Relaxed structures: C2/m Al2O3(100) on Imma Zn2SnO4(011) [spinel (111)]

4 cells of Al2O3(100) on 2 of Zn2SnO4(011), with [010] along [100]; the film is strained by +3.1% and −4.9% in the plane and +1.4% along its normal. The learned potential PET-MAD placed the film on the substrate, for up to three pairs of terminations. DFT then relaxed up to 6 Å on each side of the interface, with the rest of the substrate held and the rest of the film rigid, and the same atoms of each slab alone.

The interface (64 Al, 176 O, 20 Sn and 40 Zn atoms), relaxed in r2SCAN+rVV10:
300
Lattice="5.9844 0 0 0 10.6713 0 0 0 61.44" pbc="T T F"
O 1.141 1.829 6.729
O 4.209 2.967 6.727
O 1.849 7.165 6.727
O 4.768 8.301 6.729
Zn 2.827 1.986 7.425
Zn 0.166 7.317 7.423
Sn 5.843 2.857 7.751
Sn 3.134 8.191 7.751
Zn 2.961 4.968 8.722
Zn 0.034 10.305 8.723
O 1.291 4.007 8.958
O 1.703 9.341 8.958
O 4.59 4.036 9.189
O 4.386 9.373 9.189
O 2.933 1.401 9.34
O 5.865 1.467 9.261
O 0.055 6.736 9.34
O 3.105 6.803 9.261
Sn 0.003 4.966 10.344
Sn 2.99 10.302 10.343
Zn 1.426 2.261 10.422
Zn 1.562 7.598 10.422
Zn 4.45 2.323 10.455
Zn 4.523 7.658 10.454
O 0.018 3.263 11.499
O 2.971 8.599 11.499
O 1.583 0.518 11.642
O 1.408 5.852 11.643
O 4.378 0.527 11.666
O 2.961 3.04 11.665
O 4.598 5.862 11.667
O 0.026 8.376 11.666
Zn 2.992 4.864 12.374
Zn 0 10.199 12.374
Sn 2.992 1.431 12.925
Sn 0 6.766 12.925
Zn 0 3.333 13.477
Zn 2.992 8.669 13.477
O 1.593 2.337 14.194
O 4.391 2.337 14.194
O 0 5.174 14.202
O 1.399 7.672 14.194
O 4.585 7.672 14.194
O 2.992 10.51 14.202
O 2.992 4.968 14.35
O 0 10.304 14.35
Zn 1.496 0.585 15.456
Zn 4.488 0.585 15.456
Sn 2.992 3.253 15.456
Zn 1.496 5.92 15.456
Zn 4.488 5.92 15.456
Sn 0 8.588 15.456
O 2.992 1.537 16.561
O 0 6.873 16.561
O 0 1.331 16.709
O 1.593 4.168 16.718
O 4.391 4.168 16.718
O 2.992 6.667 16.709
O 1.399 9.504 16.718
O 4.585 9.504 16.718
Zn 0 3.172 17.435
Zn 2.992 8.508 17.435
Sn 2.992 5.075 17.986
Sn 0 10.41 17.986
Zn 2.992 1.641 18.537
Zn 0 6.977 18.537
O 1.399 0.645 19.254
O 4.585 0.645 19.254
O 2.992 3.482 19.262
O 1.593 5.981 19.254
O 4.391 5.981 19.254
O 0 8.818 19.262
O 0 3.276 19.411
O 2.992 8.612 19.411
Sn 0 1.561 20.516
Zn 1.496 4.229 20.516
Zn 4.488 4.229 20.516
Sn 2.992 6.897 20.516
Zn 1.496 9.565 20.516
Zn 4.488 9.565 20.516
O 2.992 5.181 21.622
O 0 10.517 21.622
O 1.399 2.477 21.778
O 4.585 2.477 21.778
O 0 4.975 21.77
O 1.593 7.812 21.778
O 4.391 7.812 21.778
O 2.992 10.311 21.77
Zn 2.992 1.48 22.495
Zn 0 6.816 22.495
Sn 0 3.383 23.046
Sn 2.992 8.719 23.046
Zn 2.992 5.286 23.597
Zn 0 10.621 23.597
O 0 1.791 24.323
O 1.399 4.289 24.315
O 4.585 4.289 24.315
O 2.992 7.126 24.323
O 1.593 9.625 24.315
O 4.391 9.625 24.315
O 2.992 1.585 24.471
O 0 6.921 24.471
Zn 1.496 2.537 25.576
Zn 4.488 2.537 25.576
Sn 0 5.205 25.576
Zn 1.496 7.873 25.576
Zn 4.488 7.873 25.576
Sn 2.992 10.541 25.576
O 5.979 3.486 26.623
O 2.987 8.822 26.623
O 2.966 3.219 26.8
O 5.959 8.555 26.8
O 1.623 0.731 26.856
O 4.37 0.784 26.883
O 1.378 6.12 26.883
O 4.615 6.067 26.856
Zn 2.99 5.083 27.159
Zn 5.983 10.419 27.159
Sn 2.97 1.702 28.259
Sn 5.963 7.037 28.259
Zn 0.032 3.673 28.583
Zn 3.024 9.009 28.583
O 1.345 2.405 29.146
O 4.337 7.741 29.146
O 4.281 2.92 29.229
O 1.289 8.256 29.229
O 3.156 0.074 29.513
O 0.164 5.41 29.513
Zn 0.925 1.402 30.702
Zn 3.917 6.737 30.702
O 2.94 5.051 30.831
O 5.932 10.386 30.831
Sn 3.816 3.36 31.142
Sn 0.824 8.696 31.142
Zn 4.124 0.417 31.238
Zn 1.132 5.753 31.238
O 2.575 1.876 31.632
O 5.368 2.195 31.623
O 5.567 7.211 31.631
O 2.376 7.53 31.623
O 4.015 0.767 33.416
O 3.92 3.315 33.362
O 1.023 6.103 33.416
O 0.928 8.651 33.363
O 0.973 0.807 33.481
Al 2.424 1.991 33.497
Al 5.526 2.038 33.48
O 1 3.25 33.466
O 3.966 6.142 33.48
Al 5.416 7.326 33.497
Al 2.534 7.374 33.48
O 3.992 8.586 33.466
Al 0.993 4.679 34.435
Al 3.96 4.71 34.444
Al 0.968 10.046 34.444
Al 3.985 10.015 34.435
O 2.5 2.036 35.383
O 5.451 2.055 35.377
O 2.478 4.657 35.395
O 5.467 4.661 35.367
O 2.459 7.391 35.377
O 5.492 7.372 35.383
O 2.475 9.996 35.367
O 5.47 9.993 35.396
Al 0.982 2.032 36.313
Al 3.977 2.026 36.348
Al 0.985 7.361 36.348
Al 3.974 7.368 36.312
O 0.982 0.563 37.233
Al 5.47 4.777 37.244
O 3.975 5.899 37.233
Al 2.477 10.113 37.244
O 3.974 0.555 37.254
Al 2.479 4.779 37.252
O 0.981 5.891 37.254
Al 5.471 10.114 37.252
O 0.98 3.436 37.392
O 3.976 3.443 37.402
O 0.984 8.779 37.402
O 3.973 8.772 37.392
O 2.478 4.571 39.149
O 5.47 4.571 39.149
O 2.478 9.906 39.149
O 5.47 9.906 39.149
O 2.478 2.131 39.323
O 5.471 2.131 39.323
Al 0.982 3.241 39.313
Al 3.974 3.241 39.313
O 2.478 7.467 39.323
O 5.471 7.467 39.323
Al 0.982 8.576 39.313
Al 3.974 8.576 39.313
Al 2.477 0.649 40.205
Al 5.47 0.649 40.205
Al 2.477 5.984 40.205
Al 5.47 5.984 40.205
O 0.981 0.612 41.149
O 3.973 0.612 41.149
O 0.981 5.947 41.149
O 3.973 5.947 41.149
O 0.983 3.389 41.185
O 3.975 3.389 41.185
O 0.983 8.725 41.185
O 3.975 8.725 41.185
Al 2.479 3.354 42.131
Al 5.471 3.354 42.131
Al 2.479 8.69 42.131
Al 5.471 8.69 42.131
Al 0.981 0.761 43.022
Al 3.973 0.761 43.022
O 2.477 1.87 43.01
O 5.47 1.87 43.01
Al 0.981 6.097 43.022
Al 3.973 6.097 43.022
O 2.477 7.206 43.01
O 5.47 7.206 43.01
O 2.478 4.768 43.187
O 5.471 4.768 43.187
O 2.478 10.104 43.187
O 5.471 10.104 43.187
O 0.982 0.591 44.931
O 3.974 0.591 44.931
O 0.982 5.926 44.931
O 3.974 5.926 44.931
O 0.982 3.486 45.105
O 3.974 3.486 45.105
Al 2.478 4.596 45.096
Al 5.471 4.596 45.096
O 0.982 8.822 45.105
O 3.974 8.822 45.105
Al 2.478 9.932 45.096
Al 5.471 9.932 45.096
Al 0.981 2.004 45.987
Al 3.973 2.004 45.987
Al 0.981 7.34 45.987
Al 3.973 7.34 45.987
O 2.477 1.967 46.932
O 5.47 1.967 46.932
O 2.477 7.303 46.932
O 5.47 7.303 46.932
O 2.479 4.745 46.968
O 5.471 4.745 46.968
O 2.479 10.081 46.968
O 5.471 10.081 46.968
Al 0.983 4.709 47.913
Al 3.975 4.709 47.913
Al 0.983 10.045 47.913
Al 3.975 10.045 47.913
Al 2.477 2.117 48.805
Al 5.469 2.117 48.805
O 0.981 3.226 48.793
O 3.973 3.226 48.793
Al 2.477 7.452 48.805
Al 5.469 7.452 48.805
O 0.981 8.562 48.793
O 3.973 8.562 48.793
O 0.982 0.788 48.969
O 3.974 0.788 48.969
O 0.982 6.123 48.969
O 3.974 6.123 48.969
O 2.477 1.923 50.708
O 5.47 1.923 50.708
O 2.477 7.259 50.708
O 5.47 7.259 50.708
Al 0.982 0.603 50.895
Al 3.974 0.603 50.895
O 2.478 4.834 50.856
O 5.47 4.834 50.856
Al 0.982 5.939 50.895
Al 3.974 5.939 50.895
O 2.478 10.169 50.856
O 5.47 10.169 50.856
Al 2.477 3.351 51.724
Al 5.469 3.351 51.724
Al 2.477 8.687 51.724
Al 5.469 8.687 51.724
O 0.981 3.322 52.649
O 3.973 3.322 52.649
O 0.981 8.658 52.649
O 3.973 8.658 52.649
O 0.982 0.704 52.795
O 3.974 0.704 52.795
O 0.982 6.04 52.795
O 3.974 6.04 52.795
Al 2.478 0.682 53.779
Al 5.471 0.682 53.779
Al 2.478 6.018 53.779
Al 5.471 6.018 53.779
Al 0.981 3.34 54.472
Al 3.973 3.34 54.472
Al 0.981 8.676 54.472
Al 3.973 8.676 54.472
O 2.477 2.167 54.711
O 5.469 2.167 54.711
O 2.477 4.521 54.687
O 5.47 4.521 54.687
O 2.477 7.503 54.711
O 5.469 7.503 54.711
O 2.477 9.856 54.687
O 5.47 9.856 54.687

The strained slab of C2/m Al2O3(100) alone (64 Al and 96 O atoms), relaxed in r2SCAN+rVV10:
160
Lattice="5.9844 0 0 0 10.6713 0 0 0 34.56" pbc="T T F"
O 0.982 3.191 6.626
O 3.974 3.191 6.627
O 0.982 8.526 6.627
O 3.974 8.526 6.627
O 0.982 0.83 6.652
O 3.975 0.831 6.652
O 0.982 6.166 6.652
O 3.975 6.166 6.652
Al 2.478 2.014 6.861
Al 5.471 2.014 6.861
Al 2.478 7.35 6.861
Al 5.471 7.35 6.861
Al 0.982 4.671 7.561
Al 3.974 4.671 7.561
Al 0.982 10.008 7.561
Al 3.974 10.008 7.561
O 2.478 4.649 8.541
O 5.47 4.65 8.541
O 2.478 9.986 8.541
O 5.47 9.987 8.541
O 2.478 2.032 8.683
O 5.471 2.031 8.683
O 2.478 7.367 8.683
O 5.471 7.367 8.683
Al 0.982 2.004 9.608
Al 3.974 2.004 9.608
Al 0.982 7.34 9.608
Al 3.974 7.34 9.608
Al 2.478 4.752 10.446
Al 5.471 4.752 10.446
Al 2.479 10.088 10.446
Al 5.471 10.087 10.446
O 0.982 0.522 10.473
O 3.975 0.522 10.474
O 0.982 5.858 10.474
O 3.975 5.858 10.474
O 0.983 3.432 10.624
O 3.975 3.432 10.624
O 0.983 8.767 10.624
O 3.975 8.767 10.624
O 2.479 4.564 12.37
O 5.471 4.564 12.37
O 2.479 9.9 12.37
O 5.471 9.9 12.37
O 2.479 2.125 12.544
O 5.471 2.125 12.544
Al 0.983 3.235 12.534
Al 3.975 3.235 12.534
O 2.479 7.46 12.544
O 5.471 7.46 12.544
Al 0.983 8.57 12.534
Al 3.975 8.57 12.534
Al 2.478 0.642 13.426
Al 5.47 0.642 13.426
Al 2.478 5.978 13.426
Al 5.47 5.978 13.426
O 0.982 0.605 14.37
O 3.974 0.605 14.37
O 0.984 3.383 14.407
O 3.976 3.383 14.407
O 0.982 5.941 14.37
O 3.974 5.941 14.37
O 0.984 8.719 14.407
O 3.976 8.719 14.407
Al 2.479 3.348 15.352
Al 5.472 3.348 15.352
Al 2.479 8.683 15.352
Al 5.472 8.683 15.352
Al 0.982 0.755 16.243
Al 3.974 0.755 16.243
O 2.478 1.864 16.232
O 5.47 1.864 16.232
Al 0.982 6.091 16.243
Al 3.974 6.091 16.243
O 2.478 7.2 16.232
O 5.47 7.2 16.232
O 2.479 4.761 16.408
O 5.471 4.761 16.408
O 2.479 10.097 16.408
O 5.471 10.097 16.408
O 0.983 0.584 18.152
O 3.975 0.584 18.152
O 0.983 5.92 18.152
O 3.975 5.92 18.152
O 0.983 3.48 18.326
O 3.975 3.48 18.326
Al 2.479 4.59 18.317
Al 5.471 4.59 18.317
O 0.983 8.816 18.326
O 3.975 8.816 18.326
Al 2.479 9.926 18.317
Al 5.471 9.926 18.317
Al 0.982 1.998 19.208
Al 3.974 1.998 19.208
Al 0.982 7.334 19.208
Al 3.974 7.334 19.208
O 2.478 1.961 20.153
O 5.47 1.961 20.153
O 2.48 4.739 20.189
O 5.472 4.739 20.189
O 2.478 7.296 20.153
O 5.47 7.296 20.153
O 2.48 10.074 20.189
O 5.472 10.074 20.189
Al 0.983 4.703 21.134
Al 3.976 4.703 21.134
Al 0.983 10.039 21.134
Al 3.976 10.039 21.134
Al 2.478 2.111 22.026
Al 5.47 2.111 22.026
O 0.982 3.22 22.014
O 3.974 3.22 22.014
Al 2.478 7.446 22.026
Al 5.47 7.446 22.026
O 0.982 8.555 22.014
O 3.974 8.555 22.014
O 0.983 0.781 22.19
O 3.975 0.781 22.19
O 0.983 6.117 22.19
O 3.975 6.117 22.19
O 2.478 1.917 23.929
O 5.47 1.917 23.929
O 2.478 7.252 23.929
O 5.47 7.252 23.929
Al 0.982 0.597 24.116
Al 3.975 0.597 24.116
O 2.478 4.827 24.077
O 5.471 4.827 24.077
Al 0.982 5.932 24.116
Al 3.975 5.932 24.116
O 2.478 10.163 24.077
O 5.471 10.163 24.077
Al 2.478 3.345 24.945
Al 5.47 3.345 24.945
Al 2.478 8.68 24.945
Al 5.47 8.68 24.945
O 0.982 3.316 25.87
O 3.974 3.316 25.87
O 0.982 8.651 25.87
O 3.974 8.651 25.87
O 0.983 0.698 26.016
O 3.975 0.698 26.016
O 0.983 6.034 26.016
O 3.975 6.034 26.016
Al 2.479 0.676 27
Al 5.471 0.676 27
Al 2.479 6.011 27
Al 5.471 6.011 27
Al 0.982 3.334 27.693
Al 3.974 3.334 27.693
Al 0.982 8.67 27.693
Al 3.974 8.67 27.693
O 2.477 2.161 27.932
O 5.47 2.161 27.932
O 2.478 4.514 27.908
O 5.47 4.514 27.908
O 2.477 7.497 27.932
O 5.47 7.497 27.932
O 2.478 9.85 27.908
O 5.47 9.85 27.908

The interface (64 Al, 176 O, 20 Sn and 40 Zn atoms), relaxed in r2SCAN+rVV10:
300
Lattice="5.9844 0 0 0 10.6713 0 0 0 61.44" pbc="T T F"
O 0.385 3.166 6.766
O 3.375 8.499 6.769
O 3.368 1.16 6.901
O 0.375 6.496 6.904
Zn 1.829 2.198 7.56
Zn 4.825 7.536 7.556
Zn 4.784 2.167 7.942
Zn 1.789 7.5 7.947
Sn 0.211 4.777 7.967
Sn 3.202 10.114 7.966
O 1.658 0.525 8.992
O 3.005 3.026 9.029
O 4.651 5.859 8.99
O 0.009 8.362 9.031
O 4.524 0.464 9.21
O 5.815 3.26 9.238
O 1.532 5.799 9.213
O 2.813 8.6 9.239
Zn 3.155 4.82 9.87
Zn 0.162 10.155 9.87
Sn 3.001 1.45 10.347
Sn 0.007 6.785 10.347
Zn -0.001 3.353 11.118
Zn 2.991 8.686 11.12
O 1.611 2.333 11.664
O 4.368 2.323 11.69
O 5.977 5.226 11.683
O 1.374 7.657 11.689
O 4.604 7.669 11.666
O 2.985 10.561 11.683
O 3.014 4.961 11.828
O 0.022 10.297 11.828
Zn 1.496 0.585 12.933
Zn 4.488 0.585 12.933
Sn 2.992 3.253 12.933
Zn 1.496 5.92 12.933
Zn 4.488 5.92 12.933
Sn 0 8.588 12.933
O 2.992 1.537 14.039
O 0 6.873 14.039
O 0 1.331 14.187
O 1.593 4.168 14.195
O 4.391 4.168 14.195
O 2.992 6.667 14.187
O 1.399 9.504 14.195
O 4.585 9.504 14.195
Zn 0 3.172 14.912
Zn 2.992 8.508 14.912
Sn 2.992 5.075 15.464
Sn 0 10.41 15.464
Zn 2.992 1.641 16.015
Zn 0 6.977 16.015
O 1.399 0.645 16.732
O 4.585 0.645 16.732
O 2.992 3.482 16.74
O 1.593 5.981 16.732
O 4.391 5.981 16.732
O 0 8.818 16.74
O 0 3.276 16.888
O 2.992 8.612 16.888
Sn 0 1.561 17.994
Zn 1.496 4.229 17.994
Zn 4.488 4.229 17.994
Sn 2.992 6.897 17.994
Zn 1.496 9.565 17.994
Zn 4.488 9.565 17.994
O 2.992 5.181 19.099
O 0 10.517 19.099
O 0 4.975 19.247
O 2.992 10.311 19.247
O 1.399 2.477 19.256
O 4.585 2.477 19.256
O 1.593 7.812 19.256
O 4.391 7.812 19.256
Zn 2.992 1.48 19.973
Zn 0 6.816 19.973
Sn 0 3.383 20.524
Sn 2.992 8.719 20.524
Zn 2.992 5.286 21.075
Zn 0 10.621 21.075
O 0 1.791 21.8
O 1.399 4.289 21.792
O 4.585 4.289 21.792
O 2.992 7.126 21.8
O 1.593 9.625 21.792
O 4.391 9.625 21.792
O 2.992 1.585 21.949
O 0 6.921 21.949
Zn 1.496 2.537 23.054
Zn 4.488 2.537 23.054
Sn 0 5.205 23.054
Zn 1.496 7.873 23.054
Zn 4.488 7.873 23.054
Sn 2.992 10.541 23.054
O 0 3.49 24.159
O 2.992 8.825 24.159
O 1.593 0.785 24.316
O 4.391 0.785 24.316
O 2.992 3.284 24.308
O 1.399 6.121 24.316
O 4.585 6.121 24.316
O 0 8.619 24.308
Zn 2.992 5.125 25.033
Zn 0 10.46 25.033
Sn 2.992 1.692 25.584
Sn 0 7.027 25.584
Zn 0 3.594 26.135
Zn 2.992 8.93 26.135
O 2.972 0.086 26.821
O 5.964 5.422 26.821
O 1.582 2.569 26.853
O 4.385 2.588 26.887
O 1.393 7.924 26.887
O 4.574 7.906 26.852
O 2.943 5.302 27.003
O 5.936 10.638 27.002
Zn 1.504 0.809 28.07
Sn 2.98 3.543 28.103
Zn 4.495 6.146 28.069
Sn 5.973 8.879 28.104
Zn 4.396 0.762 28.151
Zn 1.404 6.098 28.152
O 2.921 1.791 29.193
O 1.538 4.377 29.241
O 5.912 7.127 29.192
O 4.531 9.716 29.24
O 4.263 4.628 29.294
O 1.271 9.963 29.297
O 5.5 1.651 30.292
O 2.51 6.986 30.283
Zn 5.699 3.706 30.409
Zn 2.707 9.038 30.409
Sn 2.672 5.093 30.893
Sn 5.663 10.427 30.895
Zn 3.544 1.778 31.089
Zn 0.55 7.107 31.09
O 3.887 3.693 31.587
O 0.772 4.878 31.575
O 0.894 9.023 31.585
O 3.767 10.2 31.578
O 5.543 0.022 33.254
O 2.55 5.356 33.257
O 2.328 2.877 33.365
O 5.45 2.873 33.374
Al 0.851 4.153 33.435
O 2.456 8.206 33.375
O 5.32 8.213 33.37
Al 3.842 9.485 33.434
Al 3.943 4.022 33.49
O 5.325 5.307 33.525
Al 0.951 9.357 33.489
O 2.333 10.641 33.523
Al 5.444 1.429 34.335
Al 2.451 6.764 34.337
Al 2.377 1.458 34.396
Al 5.369 6.794 34.399
O 3.933 1.458 35.268
O 0.936 4.115 35.326
O 0.94 6.796 35.27
O 3.928 9.453 35.326
O 0.892 1.478 35.353
O 3.877 4.058 35.358
O 3.884 6.812 35.354
O 0.885 9.393 35.357
Al 2.4 4.109 36.31
Al 5.405 4.109 36.261
Al 2.413 9.444 36.261
Al 5.392 9.444 36.309
O 2.415 0.246 37.169
O 5.396 0.243 37.212
Al 0.908 1.355 37.203
Al 3.912 1.363 37.179
O 2.404 5.579 37.213
O 5.407 5.582 37.17
Al 0.919 6.699 37.18
Al 3.9 6.69 37.204
O 2.409 2.686 37.347
O 5.4 2.701 37.339
O 2.407 8.037 37.339
O 5.401 8.022 37.347
O 0.913 1.565 39.096
O 3.905 1.565 39.096
O 0.913 6.9 39.096
O 3.905 6.9 39.096
Al 2.409 2.894 39.261
Al 5.402 2.894 39.261
O 0.913 4.004 39.27
O 3.906 4.004 39.27
Al 2.409 8.23 39.261
Al 5.402 8.23 39.261
O 0.913 9.34 39.27
O 3.906 9.34 39.27
Al 0.913 0.151 40.152
Al 3.905 0.151 40.152
Al 0.913 5.487 40.152
Al 3.905 5.487 40.152
O 2.409 0.188 41.096
O 5.401 0.188 41.096
O 2.41 2.746 41.133
O 5.402 2.746 41.133
O 2.409 5.524 41.096
O 5.401 5.524 41.096
O 2.41 8.081 41.133
O 5.402 8.081 41.133
Al 0.914 2.781 42.078
Al 3.906 2.781 42.078
Al 0.914 8.117 42.078
Al 3.906 8.117 42.078
Al 2.408 0.038 42.969
Al 5.4 0.038 42.969
O 0.913 4.265 42.958
O 3.905 4.265 42.958
Al 2.408 5.374 42.969
Al 5.4 5.374 42.969
O 0.913 9.601 42.958
O 3.905 9.601 42.958
O 0.913 1.367 43.134
O 3.906 1.367 43.134
O 0.913 6.703 43.134
O 3.906 6.703 43.134
O 2.409 0.209 44.878
O 5.402 0.209 44.878
O 2.409 5.545 44.878
O 5.402 5.545 44.878
Al 0.913 1.539 45.043
Al 3.906 1.539 45.043
Al 0.913 6.875 45.043
Al 3.906 6.875 45.043
O 2.41 2.649 45.053
O 5.402 2.649 45.053
O 2.41 7.984 45.053
O 5.402 7.984 45.053
Al 2.409 4.131 45.934
Al 5.401 4.131 45.934
Al 2.409 9.467 45.934
Al 5.401 9.467 45.934
O 0.914 1.39 46.915
O 3.906 1.39 46.915
O 0.912 4.168 46.879
O 3.905 4.168 46.879
O 0.914 6.726 46.915
O 3.906 6.726 46.915
O 0.912 9.504 46.879
O 3.905 9.504 46.879
Al 2.41 1.426 47.86
Al 5.402 1.426 47.86
Al 2.41 6.761 47.86
Al 5.402 6.761 47.86
O 2.409 2.909 48.74
O 5.401 2.909 48.74
O 2.409 8.245 48.74
O 5.401 8.245 48.74
Al 0.912 4.019 48.752
Al 3.904 4.019 48.752
Al 0.912 9.354 48.752
Al 3.904 9.354 48.752
O 2.409 0.012 48.917
O 5.402 0.012 48.917
O 2.409 5.348 48.917
O 5.402 5.348 48.917
O 0.912 4.212 50.655
O 3.905 4.212 50.655
O 0.912 9.548 50.655
O 3.905 9.548 50.655
Al 2.409 0.197 50.843
Al 5.401 0.197 50.843
O 0.913 1.302 50.803
O 3.905 1.302 50.803
Al 2.409 5.532 50.843
Al 5.401 5.532 50.843
O 0.913 6.637 50.803
O 3.905 6.637 50.803
Al 0.912 2.784 51.671
Al 3.904 2.784 51.671
Al 0.912 8.12 51.671
Al 3.904 8.12 51.671
O 2.408 2.813 52.596
O 5.401 2.813 52.596
O 2.408 8.149 52.596
O 5.401 8.149 52.596
O 2.409 0.096 52.742
O 5.402 0.096 52.742
O 2.409 5.431 52.742
O 5.402 5.431 52.742
Al 0.913 0.118 53.726
Al 3.906 0.118 53.726
Al 0.913 5.453 53.726
Al 3.906 5.453 53.726
Al 2.408 2.795 54.42
Al 5.401 2.795 54.42
Al 2.408 8.131 54.42
Al 5.401 8.131 54.42
O 0.912 1.615 54.634
O 3.905 1.615 54.634
O 0.912 6.95 54.634
O 3.905 6.95 54.634
O 0.912 3.968 54.658
O 3.904 3.968 54.658
O 0.912 9.304 54.658
O 3.904 9.304 54.658
